Relaxed crystal structures

Ca5Ge3O (I4/mcm), relaxed in r2SCAN:
{"group": "I4/mcm", "cell": {"a": 7.753, "c": 14.647}, "sites": [["Ca", "4c", 0, 0, 0], ["Ca", "16l", 0.1572, 0.6572, 0.1579], ["Ge", "4a", 0, 0, 0.25], ["Ge", "8h", 0.387, 0.887, 0], ["O", "4b", 0, 0.5, 0.25]]}

Mo3FeB3 (Cmcm), relaxed in r2SCAN:
{"group": "Cmcm", "cell": {"a": 3.13, "b": 8.494, "c": 10.877}, "sites": [["Mo", "4c", 0, 0.003, 0.25], ["Mo", "8f", 0, 0.2915, 0.1083], ["Fe", "4a", 0, 0, 0], ["B", "4c", 0, 0.7099, 0.25], ["B", "8f", 0, 0.4083, 0.6064]]}

Tm2Mn2Co15 (R-3m), relaxed in r2SCAN:
{"group": "R-3m", "cell": {"a": 8.3, "c": 12.104}, "sites": [["Tm", "6c", 0, 0, 0.3503], ["Mn", "6c", 0, 0, 0.1054], ["Co", "9d", 0.5, 0, 0.5], ["Co", "18f", 0.2863, 0, 0], ["Co", "18h", 0.1636, 0.8364, 0.4821]]}
